Relaxed surfaces of CsTb7Cu12Si14Sb2Ni4 (P4/mmm)

Miller indices refer to the conventional cell with roughly a = 4.0 Å, c = 43.0 Å. A slab's termination, or an adsorbate's site, needn't be the most stable one. Unless it was free, the lattice is the bulk crystal's, which may come from another functional.

A (001) slab (2 Cs, 24 Cu, 8 Ni, 4 Sb, 28 Si and 14 Tb atoms), relaxed in r2SCAN:
80
Lattice="5.6208 0 0 0 5.6208 0 0 0 58.9734" pbc="T T F"
Cs 0 0 8.538
Sb 2.81 0 10.865
Sb 0 2.81 10.865
Cu 1.4 1.4 12.548
Cu 4.221 1.4 12.548
Cu 1.4 4.221 12.548
Cu 4.221 4.221 12.548
Si 0 0 13.892
Si 2.81 2.81 13.87
Tb 2.81 0 14.908
Tb 0 2.81 14.908
Ni 2.81 2.81 16.146
Ni 0 0 16.161
Si 1.407 1.407 17.294
Si 4.213 1.407 17.294
Si 1.407 4.213 17.294
Si 4.213 4.213 17.294
Ni 2.81 0 18.444
Ni 0 2.81 18.444
Tb 0 0 19.641
Tb 2.81 2.81 19.645
Si 2.81 0 20.722
Si 0 2.81 20.722
Cu 1.405 1.405 22.082
Cu 4.216 1.405 22.082
Cu 1.405 4.216 22.082
Cu 4.216 4.216 22.082
Si 0 0 23.365
Si 2.81 2.81 23.365
Tb 2.81 0 24.554
Tb 0 2.81 24.554
Si 0 0 25.726
Si 2.81 2.81 25.726
Cu 1.405 1.405 27.019
Cu 4.216 1.405 27.019
Cu 1.405 4.216 27.019
Cu 4.216 4.216 27.019
Si 2.81 0 28.312
Si 0 2.81 28.312
Tb 0 0 29.487
Tb 2.81 2.81 29.487
Si 2.81 0 30.662
Si 0 2.81 30.662
Cu 1.405 1.405 31.954
Cu 4.216 1.405 31.954
Cu 1.405 4.216 31.954
Cu 4.216 4.216 31.954
Si 0 0 33.247
Si 2.81 2.81 33.247
Tb 2.81 0 34.419
Tb 0 2.81 34.419
Si 0 0 35.608
Si 2.81 2.81 35.608
Cu 1.405 1.405 36.891
Cu 4.215 1.405 36.891
Cu 1.405 4.215 36.891
Cu 4.215 4.215 36.891
Si 2.81 0 38.251
Si 0 2.81 38.251
Tb 0 0 39.328
Tb 2.81 2.81 39.332
Ni 2.81 0 40.53
Ni 0 2.81 40.53
Si 1.403 1.403 41.68
Si 4.218 1.403 41.68
Si 1.403 4.218 41.68
Si 4.218 4.218 41.68
Ni 0 0 42.827
Ni 2.81 2.81 42.813
Tb 2.81 0 44.065
Tb 0 2.81 44.065
Si 0 0 45.103
Si 2.81 2.81 45.082
Cu 1.411 1.411 46.425
Cu 4.21 1.411 46.425
Cu 1.411 4.21 46.425
Cu 4.21 4.21 46.425
Sb 2.81 0 48.108
Sb 0 2.81 48.108
Cs 2.81 2.81 50.435

A (101) slab (3 Cs, 36 Cu, 12 Ni, 6 Sb, 42 Si and 21 Tb atoms), relaxed in r2SCAN with the first 50 atoms held:
120
Lattice="3.9745 0 0 0 42.7784 0 0 0 29.5773" pbc="T T F"
Tb 1.987 6.136 12.523
Si 0 26.93 12.468
Cu 1.987 28.207 12.587
Si 0 8.51 12.745
Tb 0 30.637 12.814
Ni 1.987 9.656 12.852
Si 1.987 32.976 13.032
Si 1.987 11.923 13.063
Ni 0 34.111 13.138
Cu 0 13.279 13.19
Si 0 36.373 13.349
Tb 1.987 15.74 13.419
Cu 1.987 37.702 13.473
Cu 0 18.194 13.648
Si 1.987 19.481 13.768
Cs 0 42.04 13.878
Si 1.987 21.82 13.987
Cu 0 23.107 14.107
Cu 1.987 3.6 14.282
Tb 1.987 25.561 14.336
Si 0 4.928 14.406
Ni 0 7.19 14.617
Cu 0 28.022 14.565
Si 1.987 8.325 14.723
Si 1.987 29.378 14.692
Tb 0 10.665 14.942
Ni 1.987 31.646 14.904
Si 0 32.791 15.01
Cu 1.987 13.094 15.168
Tb 1.987 35.165 15.232
Si 0 14.372 15.288
Si 0 16.722 15.507
Cu 0 37.517 15.451
Cu 1.987 18.01 15.627
Sb 1.987 39.193 15.608
Tb 0 20.466 15.856
Sb 1.987 1.739 16.105
Cu 1.987 22.923 16.085
Si 0 24.21 16.206
Cu 0 3.415 16.261
Si 0 26.56 16.425
Tb 1.987 5.767 16.48
Cu 1.987 27.838 16.544
Si 0 8.141 16.702
Ni 1.987 9.286 16.809
Tb 0 30.267 16.771
Si 1.987 11.554 17.021
Si 1.987 32.607 16.989
Cu 0 12.91 17.147
Ni 0 33.742 17.095
Sb 1.987 3.659 7.282
Cu 0 4.23 8.62
Tb 1.987 6.649 8.603
Si 0 8.96 8.705
Ni 1.987 10.103 8.869
Cs 0 0.618 9.113
Si 1.987 12.434 9.071
Cu 0 13.629 9.335
Tb 1.987 16.062 9.574
Si 1.987 19.862 9.673
Cu 0 18.67 9.827
Si 1.987 22.225 9.895
Cu 1.987 4.07 10.207
Cu 0 23.367 10.264
Si 0 5.433 10.533
Tb 1.987 25.937 10.497
Ni 0 7.654 10.64
Si 1.987 8.779 10.719
Cu 0 28.458 10.735
Si 1.987 29.713 10.687
Tb 0 11.072 10.943
Ni 1.987 32.031 10.963
Si 0 33.174 10.988
Sb 1.987 39.289 11.193
Cu 1.987 13.477 11.277
Si 0 14.758 11.344
Tb 1.987 35.47 11.367
Si 0 17.109 11.525
Cu 1.987 18.415 11.652
Cu 0 37.912 11.699
Tb 0 20.84 11.907
Sb 1.987 2.166 12.02
Cu 1.987 23.268 12.113
Si 0 24.579 12.227
Cu 0 3.823 12.262
Si 0 35.992 17.328
Tb 1.987 15.374 17.355
Cu 1.987 37.318 17.438
Cu 0 17.8 17.612
Si 1.987 19.107 17.742
Cu 1.987 3.429 18.023
Si 1.987 21.452 17.959
Cu 0 22.76 18.073
Cs 0 41.701 18.111
Si 0 4.648 18.339
Tb 1.987 25.184 18.273
Cu 0 27.625 18.535
Ni 0 6.907 18.569
Si 1.987 29.014 18.649
Si 1.987 7.992 18.767
Tb 0 10.283 18.8
Cu 1.987 12.869 18.941
Ni 1.987 31.264 18.856
Si 0 32.383 18.972
Tb 1.987 34.675 19.196
Si 0 13.994 19.351
Cu 1.987 17.548 19.445
Cu 0 37.099 19.464
Si 0 16.354 19.59
Sb 1.987 38.795 19.558
Tb 0 20.112 19.687
Cu 1.987 22.661 19.927
Si 0 23.805 20.29
Cu 1.987 27.354 20.289
Si 0 26.169 20.495
Tb 0 29.881 20.647
Si 1.987 32.11 21.047
Ni 0 33.217 21.052
Cu 1.987 36.73 21.107
Si 0 35.474 21.211

A (117) slab (5 Cs, 60 Cu, 20 Ni, 10 Sb, 70 Si and 35 Tb atoms), relaxed in r2SCAN with the first 84 atoms held:
200
Lattice="5.6208 0 0 2.8104 46.9171 0 0 0 30.4098" pbc="T T F"
Si 2.81 11.197 12.646
Tb 5.621 17.919 12.655
Ni 2.81 24.646 12.666
Ni 2.81 44.719 12.65
Cu 1.405 15.093 12.897
Cu 4.216 15.093 12.897
Sb 2.81 38.738 12.983
Si 2.81 5.528 13.123
Tb 5.621 12.264 13.138
Si 2.81 18.999 13.153
Sb 5.621 32.706 13.293
Cu 1.405 9.435 13.379
Cu 4.216 9.435 13.379
Tb 5.621 6.608 13.622
Si 2.81 13.33 13.631
Ni 5.621 26.725 13.626
Ni 5.621 46.799 13.611
Cu 1.405 3.774 13.861
Cu 4.216 3.774 13.861
Cu 4.216 30.588 13.863
Cu 7.026 30.588 13.863
Tb 5.621 0.97 14.113
Si 2.81 7.672 14.113
Tb 2.81 27.855 14.148
Si 5.621 41.478 14.249
Si 5.621 21.399 14.262
Si 4.216 25.101 14.424
Si 7.026 25.101 14.424
Cs 2.81 35.133 14.414
Si 4.216 45.165 14.404
Si 7.026 45.165 14.404
Si 2.81 1.949 14.566
Si 5.621 28.788 14.579
Si 5.621 15.677 14.715
Tb 2.81 22.379 14.714
Tb 2.81 42.411 14.68
Cu 1.405 19.574 14.967
Cu 4.216 19.574 14.967
Cu 4.216 39.678 14.965
Cu 7.026 39.678 14.965
Si 5.621 10.019 15.197
Tb 2.81 16.741 15.206
Ni 5.621 23.467 15.217
Ni 5.621 43.54 15.201
Cu 1.405 13.914 15.448
Cu 4.216 13.914 15.448
Sb 5.621 37.56 15.535
Si 5.621 4.35 15.674
Tb 2.81 11.085 15.69
Si 5.621 17.82 15.705
Sb 2.81 31.527 15.844
Cu 1.405 8.256 15.931
Cu 4.216 8.256 15.931
Tb 2.81 5.429 16.173
Si 5.621 12.151 16.182
Ni 2.81 25.547 16.178
Ni 2.81 45.62 16.162
Cu 1.405 2.596 16.412
Cu 4.216 2.596 16.412
Cu 4.216 29.41 16.414
Cu 7.026 29.41 16.414
Si 5.621 6.493 16.664
Tb 5.621 26.676 16.699
Tb 5.621 46.709 16.665
Si 2.81 20.221 16.813
Si 2.81 40.299 16.8
Si 4.216 23.922 16.975
Si 7.026 23.922 16.975
Cs 5.621 33.954 16.965
Si 4.216 43.986 16.955
Si 7.026 43.986 16.955
Si 5.621 0.771 17.117
Si 2.81 27.609 17.13
Tb 5.621 41.233 17.231
Si 2.81 14.498 17.266
Tb 5.621 21.2 17.266
Cu 1.405 18.396 17.518
Cu 4.216 18.396 17.518
Cu 4.216 38.499 17.517
Cu 7.026 38.499 17.517
Si 2.81 8.84 17.748
Tb 5.621 15.563 17.758
Ni 2.81 22.289 17.768
Ni 2.81 42.362 17.753
Sb 5.621 34.942 8.546
Cs 2.81 37.971 8.618
Cu 4.378 32.728 8.748
Cu 6.863 32.728 8.748
Ni 5.621 28.685 8.82
Tb 2.81 30.131 9.12
Si 5.621 23.717 9.234
Si 5.621 44.059 9.159
Si 5.621 30.857 9.271
Si 3.985 27.349 9.367
Si 7.257 27.349 9.367
Si 5.621 17.99 9.495
Tb 2.81 24.615 9.675
Tb 2.81 44.898 9.688
Ni 5.621 25.868 9.943
Cu 4.345 42.244 9.946
Cu 6.896 42.244 9.946
Si 5.621 12.349 10.001
Cu 1.318 21.964 10.023
Cu 4.303 21.964 10.023
Tb 2.81 19.066 10.149
Ni 5.621 46.03 10.148
Sb 2.81 34.07 10.187
Sb 5.621 40.022 10.342
Si 5.621 6.695 10.477
Cu 1.317 16.327 10.457
Cu 4.303 16.327 10.457
Si 5.621 20.091 10.496
Tb 2.81 13.408 10.657
Cu 1.327 10.673 10.947
Cu 4.293 10.673 10.947
Si 5.621 14.455 10.978
Ni 5.621 0.986 11.102
Tb 2.81 7.755 11.132
Cu 4.284 31.737 11.216
Cu 6.958 31.737 11.216
Ni 2.81 27.931 11.251
Cu 1.298 5.001 11.44
Cu 4.322 5.001 11.44
Si 5.621 8.805 11.461
Tb 2.81 2.121 11.615
Tb 5.621 29.014 11.615
Si 2.81 22.535 11.733
Si 2.81 42.668 11.675
Si 4.247 26.272 11.833
Si 6.994 26.272 11.833
Si 5.621 3.084 11.928
Cs 5.621 36.499 11.903
Si 4.232 46.354 11.852
Si 7.01 46.354 11.852
Si 2.81 16.841 12.14
Si 2.81 30.028 12.061
Tb 5.621 43.619 12.21
Tb 5.621 23.596 12.252
Cu 1.368 20.73 12.4
Cu 4.253 20.73 12.4
Cu 4.22 40.866 12.38
Cu 7.022 40.866 12.38
Cu 1.375 12.754 18.019
Cu 4.245 12.754 18.019
Si 2.81 3.181 18.24
Tb 5.621 9.856 18.167
Si 2.81 16.661 18.287
Sb 5.621 30.375 18.418
Sb 2.81 36.204 18.429
Cu 1.373 7.093 18.502
Cu 4.248 7.093 18.502
Tb 5.621 4.205 18.649
Si 2.81 10.998 18.74
Cu 4.335 28.17 18.843
Cu 6.907 28.17 18.843
Ni 5.621 44.422 18.751
Ni 5.621 24.295 18.868
Cu 1.378 1.436 18.972
Cu 4.243 1.436 18.972
Tb 2.81 45.513 19.14
Si 2.81 5.345 19.223
Tb 2.81 25.493 19.183
Si 5.621 39.172 19.324
Si 5.621 19.11 19.457
Si 1.594 22.778 19.631
Si 4.027 22.778 19.631
Si 4.174 42.822 19.569
Si 7.067 42.822 19.569
Si 5.621 46.545 19.639
Tb 2.81 19.999 19.737
Si 5.621 26.395 19.684
Tb 2.81 40.084 19.826
Si 5.621 13.385 19.932
Cu 1.283 17.176 19.953
Cu 4.338 17.176 19.953
Cu 4.392 37.337 19.957
Cu 6.85 37.337 19.957
Ni 5.621 21.277 20.051
Ni 5.621 41.165 20.206
Tb 2.81 14.432 20.251
Cs 2.81 32.298 20.284
Si 5.621 7.727 20.416
Cu 1.302 11.491 20.407
Cu 4.319 11.491 20.407
Sb 5.621 35.198 20.432
Tb 2.81 8.772 20.712
Si 5.621 2.079 20.859
Cu 1.305 5.839 20.893
Cu 4.315 5.839 20.893
Si 5.621 15.479 20.927
Tb 2.81 3.123 21.227
Cu 1.36 0.249 21.362
Cu 4.261 0.249 21.362
Si 5.621 9.826 21.376
Ni 2.81 43.361 21.389
Tb 5.621 44.481 21.747
Si 5.621 4.178 21.856
Si 4.358 41.794 21.968
Si 6.883 41.794 21.968
Si 2.81 45.465 22.162

A (117) slab (5 Cs, 60 Cu, 20 Ni, 10 Sb, 70 Si and 35 Tb atoms), relaxed in r2SCAN with the first 84 atoms held:
200
Lattice="5.6208 0 0 2.8104 46.9171 0 0 0 30.4098" pbc="T T F"
Si 2.81 11.197 12.646
Tb 5.621 17.919 12.655
Ni 2.81 24.646 12.666
Ni 2.81 44.719 12.65
Cu 1.405 15.093 12.897
Cu 4.216 15.093 12.897
Sb 2.81 38.738 12.983
Si 2.81 5.528 13.123
Tb 5.621 12.264 13.138
Si 2.81 18.999 13.153
Sb 5.621 32.706 13.293
Cu 1.405 9.435 13.379
Cu 4.216 9.435 13.379
Tb 5.621 6.608 13.622
Si 2.81 13.33 13.631
Ni 5.621 26.725 13.626
Ni 5.621 46.799 13.611
Cu 1.405 3.774 13.861
Cu 4.216 3.774 13.861
Cu 4.216 30.588 13.863
Cu 7.026 30.588 13.863
Tb 5.621 0.97 14.113
Si 2.81 7.672 14.113
Tb 2.81 27.855 14.148
Si 5.621 41.478 14.249
Si 5.621 21.399 14.262
Si 4.216 25.101 14.424
Si 7.026 25.101 14.424
Cs 2.81 35.133 14.414
Si 4.216 45.165 14.404
Si 7.026 45.165 14.404
Si 2.81 1.949 14.566
Si 5.621 28.788 14.579
Si 5.621 15.677 14.715
Tb 2.81 22.379 14.714
Tb 2.81 42.411 14.68
Cu 1.405 19.574 14.967
Cu 4.216 19.574 14.967
Cu 4.216 39.678 14.965
Cu 7.026 39.678 14.965
Si 5.621 10.019 15.197
Tb 2.81 16.741 15.206
Ni 5.621 23.467 15.217
Ni 5.621 43.54 15.201
Cu 1.405 13.914 15.448
Cu 4.216 13.914 15.448
Sb 5.621 37.56 15.535
Si 5.621 4.35 15.674
Tb 2.81 11.085 15.69
Si 5.621 17.82 15.705
Sb 2.81 31.527 15.844
Cu 1.405 8.256 15.931
Cu 4.216 8.256 15.931
Tb 2.81 5.429 16.173
Si 5.621 12.151 16.182
Ni 2.81 25.547 16.178
Ni 2.81 45.62 16.162
Cu 1.405 2.596 16.412
Cu 4.216 2.596 16.412
Cu 4.216 29.41 16.414
Cu 7.026 29.41 16.414
Si 5.621 6.493 16.664
Tb 5.621 26.676 16.699
Tb 5.621 46.709 16.665
Si 2.81 20.221 16.813
Si 2.81 40.299 16.8
Si 4.216 23.922 16.975
Si 7.026 23.922 16.975
Cs 5.621 33.954 16.965
Si 4.216 43.986 16.955
Si 7.026 43.986 16.955
Si 5.621 0.771 17.117
Si 2.81 27.609 17.13
Tb 5.621 41.233 17.231
Si 2.81 14.498 17.266
Tb 5.621 21.2 17.266
Cu 1.405 18.396 17.518
Cu 4.216 18.396 17.518
Cu 4.216 38.499 17.517
Cu 7.026 38.499 17.517
Si 2.81 8.84 17.748
Tb 5.621 15.563 17.758
Ni 2.81 22.289 17.768
Ni 2.81 42.362 17.753
Sb 5.621 34.933 8.523
Cs 2.81 37.927 8.547
Cu 4.381 32.72 8.73
Cu 6.861 32.72 8.73
Ni 5.621 28.682 8.819
Tb 2.81 30.13 9.12
Si 5.621 23.716 9.233
Si 5.621 43.726 9.16
Si 5.621 30.852 9.269
Si 1.271 0.448 9.418
Si 4.35 0.448 9.418
Si 3.985 27.348 9.369
Si 7.257 27.348 9.369
Si 5.621 17.991 9.495
Tb 2.81 44.68 9.629
Tb 2.81 24.615 9.675
Ni 5.621 25.867 9.942
Si 5.621 12.356 9.995
Cu 1.318 21.964 10.023
Cu 4.302 21.964 10.023
Cu 4.311 42.026 10.026
Cu 6.931 42.026 10.026
Ni 5.621 45.798 10.004
Tb 2.81 19.068 10.149
Sb 2.81 34.051 10.171
Sb 5.621 39.848 10.415
Si 5.621 6.72 10.468
Cu 1.318 16.329 10.456
Cu 4.303 16.329 10.456
Si 5.621 20.091 10.497
Tb 2.81 13.413 10.656
Cu 1.331 10.685 10.942
Cu 4.29 10.685 10.942
Si 5.621 14.458 10.978
Tb 2.81 7.763 11.134
Ni 5.621 1.142 11.151
Cu 4.285 31.737 11.213
Cu 6.956 31.737 11.213
Ni 2.81 27.93 11.253
Cu 1.3 5.047 11.435
Cu 4.321 5.047 11.435
Tb 2.81 2.143 11.518
Si 5.621 8.825 11.457
Tb 5.621 29.014 11.614
Si 2.81 22.535 11.733
Si 2.81 42.627 11.726
Si 4.248 26.272 11.833
Si 6.994 26.272 11.833
Si 4.225 46.354 11.806
Si 7.017 46.354 11.806
Cs 5.621 36.413 11.919
Si 5.621 3.172 12.019
Si 2.81 16.841 12.14
Si 2.81 30.029 12.06
Tb 5.621 43.632 12.213
Tb 5.621 23.597 12.252
Cu 1.368 20.731 12.4
Cu 4.253 20.731 12.4
Cu 4.234 40.839 12.406
Cu 7.008 40.839 12.406
Cu 1.374 12.753 18.021
Cu 4.246 12.753 18.021
Si 2.81 3.151 18.247
Tb 5.621 9.849 18.169
Si 2.81 16.661 18.287
Sb 5.621 30.375 18.42
Cu 1.381 7.079 18.506
Cu 4.24 7.079 18.506
Sb 2.81 36.199 18.582
Tb 5.621 4.183 18.654
Si 2.81 10.995 18.74
Ni 5.621 44.461 18.725
Cu 4.335 28.17 18.842
Cu 6.907 28.17 18.842
Ni 5.621 24.296 18.868
Cu 1.369 1.412 18.994
Cu 4.251 1.412 18.994
Tb 2.81 45.542 19.132
Si 2.81 5.319 19.234
Tb 2.81 25.493 19.183
Si 5.621 39.334 19.446
Si 5.621 19.109 19.458
Si 4.173 42.845 19.513
Si 7.068 42.845 19.513
Si 1.593 22.777 19.631
Si 4.027 22.777 19.631
Tb 2.81 19.999 19.737
Si 5.621 26.396 19.684
Tb 2.81 40.147 19.745
Si 5.621 46.533 19.68
Si 5.621 13.379 19.937
Cu 1.283 17.174 19.952
Cu 4.338 17.174 19.952
Cu 4.368 37.503 20.044
Cu 6.873 37.503 20.044
Ni 5.621 21.276 20.052
Cs 2.81 32.338 20.242
Tb 2.81 14.432 20.252
Ni 5.621 41.386 20.311
Si 5.621 7.708 20.415
Cu 1.301 11.485 20.407
Cu 4.32 11.485 20.407
Sb 5.621 35.326 20.36
Tb 2.81 8.767 20.713
Si 5.621 2.024 20.902
Cu 1.296 5.809 20.895
Cu 4.325 5.809 20.895
Si 5.621 15.478 20.927
Tb 2.81 3.077 21.212
Ni 2.81 43.226 21.23
Cu 1.302 0.126 21.401
Cu 4.319 0.126 21.401
Si 5.621 9.811 21.371
Tb 5.621 44.341 21.679
Si 5.621 4.14 21.866
Si 2.81 45.232 22.165

A (101) slab (3 Cs, 36 Cu, 12 Ni, 6 Sb, 42 Si and 21 Tb atoms), relaxed in r2SCAN with the first 43 atoms held:
120
Lattice="3.9745 0 0 0 42.7784 0 0 0 28.0227" pbc="T T F"
Tb 0 20.835 11.918
Cu 1.987 23.292 12.147
Sb 1.987 2.108 12.166
Cu 0 3.784 12.323
Si 0 24.579 12.267
Tb 1.987 6.136 12.542
Si 0 26.93 12.487
Cu 1.987 28.207 12.606
Si 0 8.51 12.764
Tb 0 30.637 12.833
Ni 1.987 9.656 12.871
Si 1.987 11.923 13.082
Si 1.987 32.976 13.051
Cu 0 13.279 13.209
Ni 0 34.111 13.157
Tb 1.987 15.74 13.439
Si 0 36.373 13.368
Cu 1.987 37.702 13.492
Cu 0 18.194 13.668
Si 1.987 19.481 13.788
Cs 0 42.04 13.897
Si 1.987 21.82 14.006
Cu 0 23.107 14.126
Cu 1.987 3.6 14.302
Si 0 4.928 14.425
Tb 1.987 25.561 14.355
Ni 0 7.19 14.637
Cu 0 28.022 14.585
Si 1.987 8.325 14.743
Si 1.987 29.378 14.711
Ni 1.987 31.646 14.923
Tb 0 10.665 14.961
Si 0 32.791 15.03
Cu 1.987 13.094 15.188
Si 0 14.372 15.307
Tb 1.987 35.165 15.251
Si 0 16.722 15.526
Cu 0 37.517 15.471
Cu 1.987 18.01 15.646
Sb 1.987 39.193 15.627
Tb 0 20.466 15.875
Sb 1.987 1.739 16.124
Cu 1.987 22.923 16.105
Sb 1.987 3.54 7.393
Si 0 25.102 8.266
Si 0 27.429 8.436
Cu 1.987 23.91 8.489
Cu 0 4.15 8.704
Tb 1.987 6.587 8.655
Si 0 8.914 8.728
Cu 1.987 28.516 8.833
Ni 1.987 10.07 8.888
Tb 0 30.973 8.952
Si 1.987 33.263 8.979
Si 1.987 12.409 9.088
Ni 0 34.34 9.173
Cs 0 0.499 9.261
Cu 0 13.609 9.352
Si 0 36.591 9.427
Tb 1.987 16.053 9.592
Si 1.987 19.782 9.71
Cu 1.987 37.802 9.754
Cu 0 18.621 9.853
Si 1.987 22.124 10.007
Cu 0 23.469 10.097
Cu 1.987 4.008 10.306
Tb 1.987 25.993 10.437
Si 0 5.393 10.583
Ni 0 7.623 10.67
Si 1.987 8.755 10.741
Cu 0 28.415 10.661
Si 1.987 29.78 10.776
Tb 0 11.052 10.96
Ni 1.987 32.017 10.972
Si 0 33.133 11.06
Cu 1.987 13.464 11.291
Tb 1.987 35.436 11.274
Si 0 14.742 11.361
Cu 0 37.86 11.459
Si 0 17.085 11.558
Sb 1.987 39.565 11.618
Cu 1.987 18.387 11.698
Si 0 24.211 16.248
Cu 0 3.438 16.326
Si 0 26.558 16.438
Tb 1.987 5.872 16.519
Cu 1.987 27.836 16.499
Si 0 8.175 16.729
Ni 1.987 9.302 16.823
Tb 0 30.248 16.833
Si 1.987 11.553 17.045
Si 1.987 32.547 17.051
Ni 0 33.678 17.125
Cu 0 12.937 17.193
Si 0 35.908 17.209
Tb 1.987 15.389 17.376
Cu 1.987 37.293 17.488
Cu 0 17.812 17.585
Si 1.987 19.145 17.728
Cu 1.987 3.492 18.013
Cu 0 22.664 17.968
Si 1.987 21.519 18.188
Tb 1.987 25.283 18.199
Si 0 4.705 18.357
Cu 0 27.695 18.446
Cs 0 40.788 18.53
Ni 0 6.958 18.611
Si 1.987 28.893 18.706
Si 1.987 8.043 18.81
Tb 0 10.312 18.833
Ni 1.987 31.228 18.905
Cu 1.987 12.896 18.958
Si 0 32.379 19.064
Tb 1.987 34.714 19.136
Cu 0 37.148 19.091
Si 0 14.033 19.38
Cu 1.987 17.584 19.454
Si 0 16.403 19.601
Tb 0 19.858 19.66
Sb 1.987 37.748 20.409

A (100) slab (3 Cs, 36 Cu, 12 Ni, 6 Sb, 42 Si and 21 Tb atoms), relaxed in r2SCAN with the first 40 atoms held:
120
Lattice="3.9745 0 0 0 42.5934 0 0 0 26.3162" pbc="T T F"
Cs 0 0 12.164
Cu 1.987 4.357 12.164
Si 0 5.691 12.164
Ni 0 7.963 12.164
Si 1.987 9.103 12.164
Tb 0 11.453 12.164
Cu 1.987 13.893 12.164
Si 0 15.176 12.164
Si 0 17.537 12.164
Cu 1.987 18.83 12.164
Tb 0 21.297 12.164
Cu 1.987 23.764 12.164
Si 0 25.057 12.164
Si 0 27.418 12.164
Cu 1.987 28.7 12.164
Tb 0 31.141 12.164
Si 1.987 33.49 12.164
Ni 0 34.63 12.164
Si 0 36.902 12.164
Cu 1.987 38.236 12.164
Sb 1.987 2.674 14.152
Cu 0 4.357 14.152
Tb 1.987 6.719 14.152
Si 0 9.103 14.152
Ni 1.987 10.254 14.152
Si 1.987 12.532 14.152
Cu 0 13.893 14.152
Tb 1.987 16.365 14.152
Cu 0 18.83 14.152
Si 1.987 20.122 14.152
Si 1.987 22.471 14.152
Cu 0 23.764 14.152
Tb 1.987 26.229 14.152
Cu 0 28.7 14.152
Si 1.987 30.062 14.152
Ni 1.987 32.34 14.152
Si 0 33.49 14.152
Tb 1.987 35.874 14.152
Cu 0 38.236 14.152
Sb 1.987 39.92 14.152
Cs 0 0 8.111
Si 1.987 9.203 8.083
Si 0 15.189 8.074
Si 0 17.56 8.06
Si 0 25.033 8.06
Si 0 27.405 8.074
Si 1.987 33.39 8.083
Si 0 5.839 8.218
Ni 0 8.108 8.182
Ni 0 34.485 8.182
Si 0 36.754 8.218
Tb 0 11.466 8.276
Cu 1.987 18.732 8.316
Tb 0 21.297 8.317
Cu 1.987 23.861 8.316
Tb 0 31.128 8.276
Cu 1.987 4.598 8.438
Cu 1.987 14.028 8.391
Cu 1.987 28.566 8.391
Cu 1.987 37.996 8.438
Sb 1.987 2.667 10.139
Cu 0 4.382 10.117
Cu 0 38.212 10.117
Sb 1.987 39.926 10.139
Tb 1.987 6.828 10.163
Si 0 9.138 10.173
Ni 1.987 10.266 10.182
Si 1.987 12.525 10.177
Cu 0 13.919 10.159
Tb 1.987 16.373 10.198
Cu 0 18.807 10.17
Si 1.987 20.119 10.162
Si 1.987 22.474 10.162
Cu 0 23.786 10.17
Tb 1.987 26.22 10.198
Cu 0 28.674 10.159
Si 1.987 30.068 10.177
Ni 1.987 32.328 10.182
Si 0 33.455 10.173
Tb 1.987 35.765 10.163
Si 0 5.785 16.033
Si 0 36.809 16.033
Cu 1.987 4.389 16.125
Cu 1.987 13.901 16.082
Si 0 15.189 16.13
Tb 0 21.297 16.13
Si 0 27.405 16.13
Cu 1.987 28.692 16.082
Cu 1.987 38.204 16.125
Ni 0 8.007 16.155
Si 1.987 9.147 16.19
Tb 0 11.457 16.187
Si 0 17.546 16.163
Cu 1.987 18.859 16.158
Cu 1.987 23.734 16.158
Si 0 25.047 16.163
Tb 0 31.137 16.187
Si 1.987 33.446 16.19
Ni 0 34.587 16.155
Cs 0 0 17.208
Cu 0 4.194 17.651
Cu 0 38.399 17.651
Tb 1.987 6.763 18.049
Cu 0 13.857 18.013
Tb 1.987 16.329 18.008
Cu 0 18.94 18.001
Cu 0 23.654 18.001
Tb 1.987 26.264 18.008
Cu 0 28.736 18.013
Tb 1.987 35.831 18.049
Si 0 9.111 18.205
Ni 1.987 10.285 18.157
Si 1.987 12.638 18.169
Si 1.987 29.956 18.169
Ni 1.987 32.309 18.157
Si 0 33.482 18.205
Si 1.987 20.111 18.266
Si 1.987 22.482 18.266
Sb 1.987 3.607 18.981
Sb 1.987 38.986 18.981
